Relaxed point defects in C3H5NS2 (P-1)

Each is one defect in a periodic cell, named by the atoms that it adds and removes. Nearby atoms may have rearranged, and its site needn't be the most stable one. Unless it was free, the lattice is the bulk crystal's, which may come from another functional.

O in place of one N atom (C24H40N7OS16, charge -3), loosely relaxed in HSE06:
88
Lattice="-3.9758 -6.2031 -7.2365 -10.7512 0.0077 0.1683 -5.3771 5.9538 -7.2029" pbc="T T T"
H -9.049 0.441 -13.173
H -12.171 0.311 -13.024
H -16.923 0.564 -12.854
H -14.577 0.147 -12.775
C -8.255 0.803 -12.509
H -7.982 -0.025 -11.845
N -8.726 1.969 -11.814
S -10.911 -1.642 -11.737
S -16.192 -1.764 -11.482
N -13.974 1.601 -11.428
H -9.49 1.827 -11.152
H -14.851 1.649 -10.895
C -6.969 2.754 -10.153
H -12.56 -1.989 -10.045
H -7.12 -1.918 -10.035
C -12.301 2.766 -10
S -16.884 1.167 -9.928
H -9.199 -0.423 -9.817
S -11.388 1.214 -9.798
H -14.601 -0.548 -9.537
C -8.512 -3.248 -9.405
N -7.942 -2.053 -9.438
N -13.29 -2.155 -9.344
C -13.753 -3.378 -9.158
C -8.726 -0.926 -8.97
C -14.027 -1.051 -8.757
S -8.062 2.842 -8.677
C -11.368 4.576 -8.711
S -10.031 -3.197 -8.581
S -13.436 2.995 -8.555
H -8.076 -0.198 -8.488
H -13.324 -0.319 -8.36
C -7.695 4.553 -8.342
S -15.091 -3.399 -8.07
H -10.71 -0.942 -8.116
H -10.706 3.999 -8.055
C -12.762 4.603 -8.124
C -9.778 -1.498 -8.03
H -5.178 -1.198 -7.892
C -14.941 -1.646 -7.685
H -5.427 1.226 -7.544
H -7.394 -4.789 -7.271
H -10.68 1.358 -7.343
H -7.561 4.681 -7.266
H -12.548 -4.85 -7.015
H -9.453 -1.531 -6.988
H -12.75 4.703 -7.038
H -14.537 -1.56 -6.67
C -5.128 1.332 -6.495
C -10.351 1.317 -6.297
C -7.38 -4.798 -6.182
H -9.428 -4.149 -6.163
H -9.408 0.779 -6.228
H -14.917 0.857 -6.163
S -4.976 3.092 -6.15
H -6.883 0.135 -6.042
C -12.382 -4.758 -5.942
H -12.057 0.012 -5.883
S -10.112 3.002 -5.713
C -8.767 -4.803 -5.581
S -6.651 -3.277 -5.572
S -12.018 -3.044 -5.563
C -6.176 0.784 -5.522
C -11.399 0.714 -5.371
C -6.373 3.13 -5.135
N -6.88 1.919 -4.959
N -12.177 1.821 -4.85
C -11.624 3.023 -4.881
H -5.717 0.195 -4.724
H -10.939 0.174 -4.541
S -8.685 -1.591 -4.347
S -3.185 -1.315 -4.286
H -13 1.664 -4.262
H -7.625 1.795 -4.265
C -7.77 -3.213 -4.119
C -13.162 -2.952 -4.124
H -9.744 -1.901 -3.576
H -5.222 -2.101 -3.262
N -6.132 -1.977 -2.811
S -3.954 1.53 -2.796
O -11.41 -2.141 -2.591
S -9.201 1.413 -2.584
H -11.917 -0.173 -2.314
C -11.779 -1.081 -1.725
H -5.577 -0.372 -1.614
H -3.121 -0.761 -1.497
H -7.983 -0.55 -1.355
H -10.941 -0.939 -1.038

P in place of one S atom (C24H40N8PS15, charge -1), loosely relaxed in r2SCAN+rVV10:
88
Lattice="-3.9758 -6.2031 -7.2365 -10.7512 0.0077 0.1683 -5.3771 5.9538 -7.2029" pbc="T T T"
H -8.813 0.167 -13.393
H -14.335 0.285 -13.363
H -16.799 0.729 -13.157
H -11.457 0.748 -13.119
C -13.605 0.751 -12.692
C -18.9 0.805 -12.62
H -13.325 0.011 -11.934
H -7.821 0.195 -11.928
S -10.808 -1.595 -11.587
H -9.631 1.84 -11.627
S -16.178 -1.616 -11.475
H -15.037 1.786 -11.432
H -7.126 -2.087 -10.156
H -12.526 -2.101 -10.089
S -11.31 1.21 -9.959
S -16.606 1.168 -9.794
H -8.825 -0.314 -9.612
N -7.913 -2.197 -9.497
N -11.276 3.841 -9.459
N -13.317 -2.246 -9.445
N -16.715 3.818 -9.405
C -13.833 -3.456 -9.299
C -8.468 -3.388 -9.325
H -14.168 -0.333 -9.337
C -6.439 2.595 -9.34
C -11.833 2.652 -9.294
C -8.517 -1.041 -8.853
C -13.872 -1.149 -8.669
H -10.652 -1.068 -8.381
S -9.856 -3.328 -8.291
S -7.796 2.634 -8.252
S -13.233 2.728 -8.263
S -15.191 -3.465 -8.23
H -16.012 -1.215 -8.206
H -7.773 -0.558 -8.211
C -7.784 4.442 -8.099
C -9.725 -1.531 -8.036
H -13.101 -0.782 -7.98
C -13.105 4.519 -8.009
C -15.081 -1.685 -7.878
H -5.041 1.171 -7.354
H -7.099 -4.869 -7.344
H -12.469 -4.783 -7.3
H -10.558 1.116 -7.301
H -9.614 -1.345 -6.967
H -7.702 4.71 -7.044
H -13.004 4.72 -6.941
H -14.948 -1.547 -6.802
C -6.99 -4.715 -6.268
C -4.946 1.34 -6.279
C -12.313 -4.649 -6.224
H -6.892 0.343 -6.175
C -10.428 1.294 -6.231
H -12.379 0.307 -6.052
S -6.841 -2.932 -5.96
S -10.299 3.084 -5.954
S -4.836 3.13 -5.99
H -9.507 0.816 -5.889
H -4.04 0.854 -5.906
P -12.07 -2.836 -5.827
C -6.177 0.833 -5.505
C -11.638 0.797 -5.414
N -3.511 -3.989 -5.112
C -8.26 -2.87 -4.963
C -13.583 -2.806 -4.964
C -6.269 3.176 -5.01
N -6.816 1.978 -4.875
C -11.686 3.143 -4.911
N -8.838 -4.054 -4.842
N -12.24 1.95 -4.762
H -11.328 0.064 -4.662
H -5.876 0.106 -4.743
S -8.765 -1.44 -4.264
S -3.494 -1.425 -4.349
H -7.627 1.855 -4.247
H -13.029 1.83 -4.106
H -10.585 -2.004 -2.894
H -5.109 -1.99 -2.934
S -9.318 1.34 -2.786
S -3.954 1.375 -2.751
H -6.783 -0.215 -2.354
H -12.287 -0.277 -2.299
C -1.201 -1.002 -1.712
C -6.496 -0.956 -1.601
H -3.344 -1.133 -1.31
H -8.639 -0.962 -1.179
H -11.212 -0.505 -0.901
H -5.758 -0.488 -0.942

P in place of one S atom (C24H40N8PS15, charge +1), loosely relaxed in r2SCAN+rVV10:
88
Lattice="-3.9758 -6.2031 -7.2365 -10.7512 0.0077 0.1683 -5.3771 5.9538 -7.2029" pbc="T T T"
H -9.04 0.145 -13.549
H -14.212 0.218 -13.323
H -17.034 0.277 -13.154
C -13.45 0.705 -12.703
C -19.133 0.621 -12.641
H -8.247 -0.114 -12
H -13.096 -0.02 -11.963
H -9.955 1.74 -11.816
S -10.796 -1.626 -11.568
S -16.156 -1.517 -11.443
H -14.774 1.713 -11.326
S -16.952 1.615 -10.449
H -7.181 -2.11 -10.187
H -12.438 -2.094 -10.049
S -11.286 1.196 -10.005
N -7.969 -2.242 -9.536
H -8.782 -0.305 -9.479
N -13.235 -2.225 -9.405
C -17.298 2.992 -9.444
N -11.279 3.815 -9.422
C -8.452 -3.458 -9.323
C -11.853 2.619 -9.338
C -13.755 -3.435 -9.235
H -13.8 -0.218 -9.169
C -8.535 -1.124 -8.794
H -15.935 -1.188 -8.725
H -10.703 -1.235 -8.566
C -13.755 -1.14 -8.583
S -7.814 2.855 -8.466
S -13.314 2.674 -8.396
S -15.147 -3.382 -8.187
S -9.802 -3.438 -8.23
C -15.138 -1.569 -8.083
C -9.806 -1.625 -8.082
H -7.795 -0.765 -8.065
H -14.037 4.968 -8.13
C -13.099 4.43 -7.972
C -7.61 4.608 -7.994
H -13.071 -0.969 -7.739
H -7.086 -4.884 -7.427
H -5.351 1.26 -7.442
H -10.777 1.335 -7.29
H -4.555 -1.285 -7.214
H -12.525 -4.658 -7.113
H -9.81 -1.365 -7.022
H -12.823 4.485 -6.917
H -7.404 4.649 -6.921
C -6.913 -4.72 -6.362
C -5.035 1.348 -6.398
C -10.447 1.408 -6.251
H -5.967 -5.182 -6.071
S -6.813 -2.923 -6.088
H -14.826 0.85 -6.1
H -9.503 0.871 -6.126
C -12.423 -4.902 -6.046
S -4.832 3.111 -5.996
H -6.773 0.101 -5.907
S -10.19 3.166 -5.835
H -12.199 0.192 -5.734
C -6.094 0.811 -5.425
C -11.509 0.902 -5.267
P -11.935 -3.346 -5.225
N -3.663 -4.145 -5.09
C -2.959 -3.026 -4.975
C -8.186 -2.887 -5.03
C -6.277 3.156 -5.02
N -6.845 1.957 -4.929
C -11.643 3.254 -4.884
N -8.666 -4.107 -4.821
N -12.238 2.07 -4.785
H -5.619 0.307 -4.574
S -8.77 -1.456 -4.394
S -3.468 -1.541 -4.431
H -11.033 0.411 -4.408
H -7.617 1.826 -4.257
H -13.035 1.955 -4.139
H -10.502 -1.68 -2.972
H -5.121 -2.007 -2.878
S -3.899 1.321 -2.75
S -9.211 1.334 -2.64
H -7.039 -0.414 -2.522
N -11.303 -1.814 -2.317
H -12.194 0.063 -2.113
C -6.617 -0.987 -1.688
C -1.085 -0.757 -1.638
H -5.922 -0.337 -1.147
H -3.18 -0.844 -1.006
H -11.018 -0.361 -0.857
